Relaxed structures from a DFT study of Ga on Al's site at the threading screw (c-type) dislocation in AlN (P63mc)

They can include metastable forms and reference structures, such as a clean host or a free molecule. Learned potentials proposed many of the starting structures, and made any amorphous part.

The defect in the dipole's cell (Al335GaN336), relaxed in r2SCAN:
672
Lattice="17.0646 -18.8737 2.4891 20.2065 18.8737 -2.4891 0 0 9.9566" pbc="T T T"
N 26.641 11.679 -1.405
N 15.81 14.359 -1.357
N 17.366 11.68 -1.347
N 20.453 11.691 -1.21
N 23.55 11.69 -1.231
N 18.894 14.408 -1.114
N 21.999 14.402 -1.051
Al 14.227 9.887 -1.041
Al 26.669 9.876 -0.858
Al 15.781 12.56 -0.863
Al 15.799 7.22 -0.832
Al 17.346 9.886 -0.779
N 20.437 17.108 -0.799
Al 25.116 7.181 -0.731
Al 20.45 9.885 -0.656
Al 23.559 9.884 -0.684
Al 25.115 12.576 -0.668
Al 17.346 4.501 -0.558
Al 18.898 7.188 -0.65
Al 22.006 7.187 -0.614
Al 18.891 12.585 -0.637
Al 22.003 12.582 -0.575
Al 20.451 4.494 -0.462
Al 23.565 4.488 -0.506
Al 17.318 15.277 -0.543
Al 20.443 15.276 -0.397
Al 18.901 1.806 -0.23
Al 22.006 1.803 -0.216
N 34.351 1.829 -0.231
N 4.908 4.511 -0.105
Al 1.79 0.885 0.093
Al 4.889 0.885 0.093
Al 35.943 0.885 0.137
N 7.975 4.618 0.094
Al 14.12 -0.924 0.204
N 9.328 2.075 0.172
N 32.83 4.543 0.24
Al 26.583 -0.923 0.264
Al 7.932 0.929 0.252
Al 32.795 1.021 0.398
N 31.159 1.929 0.356
N 9.595 7.212 0.393
Al 15.77 -3.58 0.5
Al 25.084 -3.589 0.511
Al 6.448 3.599 0.481
N 11.155 9.9 0.526
N 11.065 -4.501 0.611
N 29.763 -4.525 0.635
Al 29.649 -1.106 0.575
N 11.154 4.504 0.584
Al 11.058 1.499 0.672
N 29.672 4.539 0.736
N 12.706 7.203 0.749
Al 12.666 -3.528 0.833
Al 7.977 6.353 0.803
Al 26.626 -6.299 0.867
Al 28.133 -3.639 0.895
N 31.337 -1.88 0.919
Al 9.443 3.773 0.88
N 28.173 7.206 0.908
N 14.256 9.895 0.86
N 12.869 1.959 1.038
Al 31.312 3.672 1.001
N 26.627 9.882 1.042
N 15.812 12.584 1.034
N 7.974 -4.487 1.066
N 26.584 4.521 1.15
N 14.278 4.551 1.092
N 15.814 7.205 1.069
N 17.361 9.89 1.12
Al 11.129 -6.286 1.193
Al 29.731 -6.298 1.242
N 9.555 -1.738 1.23
Al 11.114 6.304 1.159
N 25.07 7.198 1.165
N 20.448 9.891 1.245
N 23.537 9.897 1.217
N 25.087 12.597 1.235
Al 9.569 -8.995 1.34
N 28.065 1.842 1.309
N 17.344 4.469 1.342
Al 29.763 6.312 1.329
N 18.899 7.177 1.25
N 21.99 7.182 1.287
Al 12.67 8.997 1.301
N 18.906 12.6 1.263
N 21.996 12.601 1.325
N 4.896 -4.477 1.352
N 20.44 4.469 1.439
N 23.534 4.474 1.396
Al 14.222 11.684 1.444
N 17.364 15.305 1.356
Al 9.561 -3.62 1.521
Al 31.273 -3.602 1.495
N 6.422 -1.775 1.533
Al 28.215 8.991 1.491
N 20.452 15.302 1.502
Al 8.014 -6.302 1.564
N 34.36 -1.74 1.605
N 15.769 1.746 1.579
N 25.071 1.769 1.608
Al 12.7 3.68 1.556
Al 28.162 3.678 1.63
Al 14.233 6.341 1.567
Al 15.785 9.001 1.608
N 3.341 -1.77 1.671
N 18.881 1.765 1.672
N 21.987 1.766 1.687
Al 26.644 6.318 1.668
Al 25.098 8.988 1.733
Al 17.344 11.674 1.73
Al 26.648 11.655 1.678
Al 15.798 14.346 1.701
Al 17.333 6.292 1.809
Al 18.893 8.981 1.794
Al 21.998 8.986 1.838
Al 23.551 11.683 1.847
Al 6.463 -3.61 1.922
Al 15.771 3.604 1.913
Al 20.443 6.288 1.915
Al 23.549 6.292 1.874
Al 20.446 11.681 1.866
N 17.305 -0.932 1.994
N 20.428 -0.926 1.982
N 23.533 -0.932 2.015
N 1.793 0.926 1.995
N 4.894 0.931 1.999
N 35.953 0.94 2.034
Al 29.534 1.033 1.983
Al 25.1 3.608 1.985
Al 18.893 14.373 1.963
Al 22 14.376 2.026
Al 3.351 -3.601 2.078
N 14.097 -0.977 2.123
N 26.591 -0.942 2.136
N 7.939 0.942 2.117
Al 18.883 3.597 2.076
Al 21.993 3.596 2.098
Al 7.876 -0.885 2.228
Al 32.755 -0.91 2.219
Al 10.667 -0.718 2.207
Al 14.136 0.945 2.188
N 18.859 -14.375 2.342
N 18.876 -3.611 2.261
N 21.993 -3.613 2.273
Al 4.886 -0.91 2.34
N 29.505 -0.704 2.318
Al 17.317 0.908 2.337
Al 26.598 0.903 2.273
N 32.819 1 2.261
Al 20.451 17.067 2.274
N 15.738 -14.369 2.448
N 20.433 -6.293 2.439
N 15.754 -3.618 2.395
N 25.107 -3.617 2.413
Al 1.79 -0.909 2.377
Al 35.94 -0.904 2.361
Al 20.434 0.907 2.372
Al 23.538 0.908 2.364
N 10.968 0.999 2.434
N 6.468 3.623 2.388
N 17.312 -11.685 2.528
N 20.423 -11.676 2.489
N 18.874 -8.987 2.526
N 17.321 -6.298 2.498
N 23.551 -6.296 2.528
N 23.522 -11.638 2.602
N 15.766 -8.997 2.645
N 21.982 -8.973 2.551
N 14.199 -11.666 2.714
N 25.106 -8.978 2.724
N 14.208 -6.337 2.703
N 12.637 -3.68 2.737
Al 15.744 -1.768 2.732
Al 18.873 -1.781 2.666
Al 21.984 -1.783 2.679
Al 3.348 1.783 2.68
N 9.548 3.698 2.739
N 8.022 6.329 2.703
N 26.667 -6.288 2.767
N 28.221 -3.585 2.775
Al 25.079 -1.78 2.784
Al 6.428 1.787 2.777
Al 34.439 1.789 2.836
Al 17.31 -15.293 2.89
Al 20.415 -15.293 2.861
N 12.64 -8.987 2.907
Al 20.434 -4.476 2.912
N 31.336 3.807 2.858
Al 18.873 -12.594 3.042
N 11.07 -11.67 3.033
Al 17.331 -4.477 2.971
Al 23.542 -4.478 2.991
Al 9.486 1.852 3.046
Al 4.904 4.489 2.97
Al 14.205 -15.269 3.079
Al 21.969 -12.581 3.081
Al 20.428 -9.883 3.11
Al 18.884 -7.181 3.075
Al 21.982 -7.172 3.094
N 11.082 -6.299 3.094
N 29.781 -6.268 3.141
Al 28.234 -1.714 3.057
N 11.155 6.278 3.06
Al 15.772 -12.588 3.154
Al 17.334 -9.895 3.155
Al 23.52 -9.859 3.217
N 9.529 -8.985 3.239
Al 15.792 -7.201 3.204
Al 14.243 -4.536 3.185
Al 26.644 -4.469 3.242
Al 7.972 4.526 3.225
N 29.734 6.322 3.225
N 12.707 8.969 3.202
Al 14.231 -9.881 3.344
Al 25.087 -7.174 3.26
Al 12.726 -1.956 3.321
Al 31.467 2.061 3.346
Al 32.927 4.59 3.331
N 14.269 11.657 3.343
Al 12.675 -12.558 3.415
N 9.421 -3.723 3.39
N 31.355 -3.525 3.424
N 28.188 8.997 3.391
Al 26.633 -9.87 3.462
Al 12.678 -7.197 3.493
N 7.953 -6.327 3.465
N 12.669 3.524 3.454
N 28.069 3.777 3.507
N 14.248 6.27 3.462
Al 9.562 7.195 3.464
N 15.81 8.968 3.507
Al 11.119 -9.886 3.649
Al 28.189 -7.175 3.56
N 26.602 6.345 3.57
N 25.077 8.998 3.634
Al 11.121 9.885 3.605
N 17.38 11.655 3.627
N 26.632 11.673 3.58
N 15.862 14.314 3.591
Al 11.099 -4.51 3.677
Al 29.733 -4.468 3.695
N 29.695 1.593 3.66
Al 11.071 4.497 3.682
N 17.349 6.263 3.708
N 18.91 8.965 3.694
N 21.997 8.981 3.74
N 23.546 11.699 3.749
N 6.424 -3.575 3.832
N 10.961 -1.372 3.804
N 15.787 3.561 3.804
Al 29.769 4.521 3.805
N 20.446 6.268 3.815
N 23.534 6.278 3.776
Al 12.66 7.187 3.839
N 20.458 11.686 3.768
Al 9.564 -7.204 3.854
N 25.076 3.585 3.893
Al 14.225 9.872 3.94
N 18.916 14.388 3.864
N 22.007 14.404 3.929
N 3.337 -3.572 3.978
N 18.889 3.569 3.975
N 21.987 3.57 3.998
Al 28.215 7.208 3.982
N 7.898 -0.866 4.075
N 32.88 -0.853 4.135
N 14.129 0.867 4.103
Al 14.198 4.485 4.147
Al 15.776 7.184 4.146
Al 26.659 9.879 4.126
Al 15.804 12.527 4.115
Al 7.964 -4.592 4.182
Al 9.283 -2.052 4.212
N 4.876 -0.876 4.239
N 17.315 0.876 4.231
N 26.625 0.898 4.155
Al 17.344 9.865 4.2
N 20.462 17.107 4.178
N 1.795 -0.877 4.276
N 35.978 -0.868 4.255
N 20.438 0.879 4.271
N 23.543 0.877 4.266
Al 12.466 1.767 4.26
Al 28.036 2.074 4.278
Al 26.608 4.601 4.274
Al 18.887 7.179 4.327
Al 25.087 7.221 4.254
Al 20.446 9.882 4.323
Al 23.549 9.896 4.298
Al 18.898 12.571 4.344
Al 25.114 12.583 4.312
Al 4.897 -4.502 4.43
Al 31.456 -1.935 4.39
Al 17.316 4.489 4.418
Al 21.994 7.19 4.365
Al 22.003 12.585 4.405
Al 17.347 15.251 4.436
Al 20.437 4.492 4.516
Al 23.542 4.5 4.474
N 15.81 -1.823 4.628
N 18.901 -1.809 4.565
N 22.019 -1.808 4.58
Al 34.42 -1.811 4.649
N 3.375 1.812 4.581
Al 15.712 1.801 4.599
Al 20.453 15.274 4.581
Al 6.427 -1.808 4.67
N 25.163 -1.806 4.686
N 6.51 1.811 4.679
Al 18.871 1.804 4.741
Al 25.1 1.813 4.695
N 34.474 1.831 4.724
N 17.312 -15.258 4.791
N 20.423 -15.26 4.762
N 20.451 -4.494 4.813
Al 3.344 -1.808 4.756
Al 21.994 1.804 4.765
N 18.877 -12.574 4.943
N 17.338 -4.503 4.871
N 23.578 -4.494 4.894
N 9.689 1.858 4.903
N 4.934 4.503 4.873
N 14.202 -15.237 4.976
N 21.986 -12.566 4.983
N 20.439 -9.879 5.012
N 18.889 -7.19 4.976
N 22.002 -7.181 4.996
N 28.379 -1.848 4.999
N 15.765 -12.564 5.055
N 17.332 -9.89 5.056
N 23.547 -9.867 5.117
N 15.792 -7.22 5.103
N 14.269 -4.611 5.081
N 26.704 -4.508 5.139
Al 17.354 -0.883 5.066
Al 20.454 -0.884 5.059
Al 23.574 -0.881 5.092
Al 1.819 0.885 5.076
Al 4.929 0.882 5.083
Al 36.008 0.878 5.131
N 8.052 4.518 5.116
Al 17.313 -17.091 5.19
N 14.216 -9.862 5.243
N 25.12 -7.191 5.16
N 12.914 -2.073 5.153
Al 14.309 -0.928 5.229
Al 26.745 -0.898 5.194
Al 8.121 0.924 5.182
N 31.624 2.089 5.171
N 32.903 4.607 5.228
N 12.669 -12.502 5.309
Al 18.897 -3.576 5.34
Al 32.971 0.927 5.307
Al 18.873 -14.392 5.42
N 26.666 -9.887 5.361
N 12.649 -7.198 5.395
Al 22.004 -3.576 5.351
Al 30.002 1.247 5.441
N 9.607 7.196 5.362
Al 15.78 -14.382 5.529
N 11.091 -9.875 5.549
N 28.231 -7.207 5.458
Al 20.441 -6.272 5.518
Al 15.797 -3.594 5.461
Al 25.117 -3.574 5.495
Al 6.473 3.582 5.476
N 11.154 9.88 5.504
Al 17.336 -11.69 5.607
Al 20.427 -11.683 5.567
Al 18.887 -8.981 5.603
Al 21.981 -8.97 5.631
Al 17.346 -6.282 5.573
Al 23.545 -6.272 5.607
N 11.087 -4.497 5.577
N 29.827 -4.537 5.59
N 11.175 4.5 5.575
Al 23.514 -11.663 5.689
Al 15.801 -8.993 5.727
Al 11.184 -1.499 5.654
N 29.768 4.506 5.707
N 12.703 7.188 5.736
Al 14.248 -11.651 5.797
Al 25.085 -8.977 5.802
N 9.536 -7.194 5.755
Al 14.27 -6.344 5.796
Al 26.645 -6.283 5.841
Al 28.224 -3.58 5.826
Al 9.575 3.529 5.801
Al 8.015 6.297 5.774
N 14.259 9.877 5.839
Al 12.801 -3.768 5.867
N 28.193 7.198 5.884
Al 12.68 -8.986 5.985
N 9.371 -1.956 6.024
Al 31.43 3.69 6.015
N 14.267 4.483 6.029
N 15.81 7.184 6.042
N 26.644 9.896 6.025
N 15.83 12.551 6.015
Al 11.126 -11.665 6.116
N 7.962 -4.548 6.086
Al 11.111 6.284 6.15
N 17.366 9.874 6.099
Al 11.129 -6.297 6.159
Al 29.737 -6.31 6.216
N 31.498 -1.976 6.217
Ga 29.879 -0.918 6.246
N 12.683 1.737 6.198
N 28.298 1.83 6.159
N 26.66 4.494 6.177
N 18.904 7.173 6.229
N 25.092 7.19 6.155
N 20.454 9.888 6.224
N 23.546 9.897 6.198
N 18.912 12.592 6.245
N 25.101 12.606 6.211
Al 9.572 -8.987 6.317
N 4.896 -4.468 6.331
N 17.347 4.472 6.321
Al 29.785 6.292 6.285
N 22 7.179 6.267
Al 12.671 8.984 6.282
N 22.004 12.601 6.305
N 17.363 15.289 6.339
N 20.452 4.468 6.418
N 23.557 4.466 6.375
Al 14.228 11.667 6.419
Al 9.54 -3.676 6.546
N 34.464 -1.784 6.542
N 15.82 1.773 6.504
Al 12.679 3.618 6.486
Al 14.229 6.297 6.522
Al 28.227 8.989 6.467
N 20.458 15.301 6.48
Al 8.008 -6.338 6.567
Al 31.327 -3.756 6.551
N 6.472 -1.744 6.566
N 25.157 1.747 6.594
N 18.904 1.768 6.643
Al 28.266 3.605 6.636
Al 15.785 8.984 6.582
N 3.36 -1.764 6.658
N 22.019 1.765 6.666
Al 26.675 6.305 6.661
Al 25.113 8.991 6.714
Al 17.351 11.659 6.711
Al 26.673 11.683 6.656
Al 15.808 14.31 6.704
Al 17.336 6.291 6.787
Al 18.898 8.977 6.773
Al 22.006 8.985 6.818
Al 20.453 11.68 6.846
Al 23.563 11.687 6.825
Al 6.47 -3.602 6.903
Al 15.779 3.608 6.89
Al 20.45 6.286 6.894
Al 23.561 6.287 6.853
Al 18.896 14.372 6.94
N 17.351 -0.931 6.971
N 20.456 -0.925 6.96
N 23.576 -0.929 6.989
N 1.805 0.927 6.977
N 4.934 0.934 6.979
N 35.951 0.924 7.034
Al 25.131 3.594 6.962
Al 22.009 14.378 7.005
N 17.33 -17.06 7.092
Al 3.358 -3.597 7.061
N 26.74 -0.968 7.091
N 14.305 -0.942 7.094
N 8.144 0.979 7.103
Al 18.893 3.598 7.051
Al 22.009 3.596 7.078
N 18.892 -3.611 7.241
Al 8.105 -0.943 7.173
Al 32.937 -0.939 7.2
Al 11.574 0.72 7.181
Al 14.366 0.885 7.202
Al 26.757 0.921 7.23
N 32.822 0.901 7.177
N 18.877 -14.373 7.321
N 22.007 -3.611 7.25
Al 4.924 -0.907 7.324
Al 17.358 0.91 7.311
Al 20.458 0.909 7.348
Al 23.583 0.91 7.344
Al 20.455 17.066 7.258
N 15.764 -14.361 7.429
N 20.441 -6.295 7.418
N 15.778 -3.621 7.368
N 25.128 -3.615 7.391
N 11.276 -0.996 7.413
Al 1.807 -0.908 7.36
Al 35.974 -0.919 7.358
N 6.487 3.621 7.372
N 17.322 -11.681 7.508
N 20.435 -11.68 7.469
N 18.881 -8.988 7.505
N 21.992 -8.982 7.531
N 17.33 -6.3 7.475
N 23.557 -6.297 7.506
N 23.546 -11.67 7.586
N 15.775 -8.989 7.628
Al 18.901 -1.781 7.648
N 14.22 -11.642 7.697
N 25.108 -8.99 7.701
N 14.225 -6.323 7.697
N 26.667 -6.314 7.737
N 12.695 -3.695 7.727
N 28.248 -3.652 7.721
Al 22.007 -1.78 7.655
Al 25.121 -1.767 7.736
Al 3.365 1.784 7.655
Al 6.497 1.771 7.712
N 9.604 3.682 7.707
N 8.034 6.34 7.666
Al 20.433 -15.293 7.84
Al 15.816 -1.785 7.753
Al 34.366 1.75 7.817
Al 17.329 -15.292 7.871
N 12.646 -8.977 7.885
Al 17.345 -4.483 7.947
Al 20.445 -4.477 7.891
N 31.258 3.498 7.906
Al 18.882 -12.594 8.022
N 11.091 -11.657 8.018
Al 23.551 -4.475 7.969
Al 12.755 -1.849 8.029
Al 4.912 4.482 7.951
Al 14.234 -15.279 8.05
Al 15.78 -12.585 8.135
Al 21.981 -12.591 8.063
Al 17.338 -9.893 8.137
Al 20.434 -9.886 8.09
Al 18.89 -7.183 8.054
Al 21.988 -7.177 8.073
N 11.088 -6.275 8.06
N 29.775 -6.312 8.117
N 11.159 6.301 8.051
Al 23.529 -9.879 8.195
N 9.537 -8.969 8.219
Al 15.802 -7.197 8.193
Al 25.086 -7.188 8.237
Al 14.272 -4.52 8.212
Al 26.644 -4.504 8.203
Al 28.125 -1.869 8.162
N 29.825 -1.021 8.229
Al 7.999 4.54 8.154
N 29.733 6.241 8.191
N 12.709 8.985 8.181
Al 14.238 -9.87 8.328
Al 9.514 1.959 8.295
Al 32.86 4.451 8.314
N 14.261 11.672 8.318
Al 12.7 -12.535 8.406
Al 26.633 -9.888 8.439
N 31.366 -3.716 8.417
N 9.572 -3.522 8.445
Al 31.159 1.643 8.414
N 12.82 3.724 8.356
N 14.288 6.328 8.423
Al 9.564 7.201 8.448
N 28.195 8.969 8.367
Al 12.682 -7.187 8.467
Al 28.182 -7.201 8.541
N 7.994 -6.271 8.462
N 28.191 3.446 8.545
N 15.818 8.993 8.482
Al 11.124 -9.879 8.631
Al 11.142 4.512 8.64
N 26.648 6.255 8.555
N 25.095 8.974 8.611
Al 11.119 9.889 8.583
Al 11.171 -4.494 8.674
Al 29.724 -4.536 8.703
N 17.361 6.276 8.689
N 18.911 8.975 8.674
N 22.002 8.979 8.718
Al 9.582 -7.188 8.844
N 6.454 -3.561 8.794
N 11.279 1.377 8.777
N 15.817 3.575 8.8
Al 29.764 4.447 8.81
N 20.455 6.27 8.793
N 23.547 6.266 8.751
Al 12.677 7.206 8.805
N 25.089 3.548 8.855
N 3.353 -3.571 8.959
Al 31.451 -1.965 9.041
N 29.755 0.334 8.956
N 14.341 0.869 9.048
N 18.907 3.571 8.95
N 22 3.569 8.976
Al 28.227 7.175 8.967
Al 8.043 -4.487 9.14
N 8.111 -0.863 9.088
N 32.933 -0.894 9.052
N 26.636 0.809 9.14
Al 14.278 4.593 9.145
N 4.927 -0.874 9.216
N 17.366 0.876 9.21
N 20.452 0.877 9.247
N 23.55 0.869 9.239
Al 12.957 2.055 9.183
Al 26.676 4.464 9.224
Al 9.771 -1.768 9.251
N 1.805 -0.879 9.258
N 35.972 -0.881 9.258
Al 4.925 -4.492 9.406
Al 28.258 1.66 9.413
N 18.87 -1.81 9.549
Al 6.528 -1.801 9.586
N 21.986 -1.814 9.554
N 25.079 -1.833 9.633
N 3.341 1.813 9.554
N 6.431 1.827 9.608
Al 15.815 1.808 9.639
N 20.43 -15.259 9.739
Al 3.372 -1.805 9.727
N 15.731 -1.809 9.655
Al 34.395 -1.81 9.656
Al 25.126 1.791 9.66
N 17.308 -15.262 9.771
N 20.434 -4.497 9.792
N 14.183 -15.28 9.95
N 18.872 -12.576 9.922
N 17.31 -4.499 9.85
N 23.552 -4.505 9.869
N 12.548 -1.857 9.887
N 15.752 -12.58 10.035
N 21.988 -12.571 9.963
N 17.318 -9.889 10.036
N 20.432 -9.881 9.99
N 18.875 -7.19 9.955
N 21.992 -7.185 9.973
N 28.081 -1.959 10.004
Al 20.431 -0.886 10.038
N 23.543 -9.87 10.093
N 15.762 -7.201 10.09
N 25.106 -7.203 10.138
N 14.189 -4.516 10.104
N 26.655 -4.548 10.104
Al 17.315 -0.881 10.055
Al 23.53 -0.888 10.069
Al 17.308 -17.093 10.172
N 14.197 -9.888 10.227
N 12.633 -12.597 10.303
N 26.664 -9.885 10.34
Al 18.878 -3.578 10.318
Al 21.986 -3.579 10.329
Al 18.87 -14.395 10.397
N 12.633 -7.2 10.365
N 28.221 -7.207 10.441
Al 15.756 -14.402 10.501
Al 20.424 -11.686 10.545
N 11.085 -9.901 10.53
Al 20.431 -6.275 10.496
Al 17.323 -11.695 10.584
Al 18.878 -8.983 10.582
Al 21.975 -8.973 10.607
Al 17.33 -6.279 10.556
Al 23.534 -6.279 10.584
Al 23.517 -11.665 10.659
Al 15.78 -8.992 10.706
N 9.539 -7.196 10.741
Al 14.218 -11.694 10.775
Al 25.079 -8.982 10.78
Al 14.226 -6.296 10.768
Al 12.67 -8.991 10.963
Al 11.111 -11.702 11.091
N 17.288 -17.062 12.071
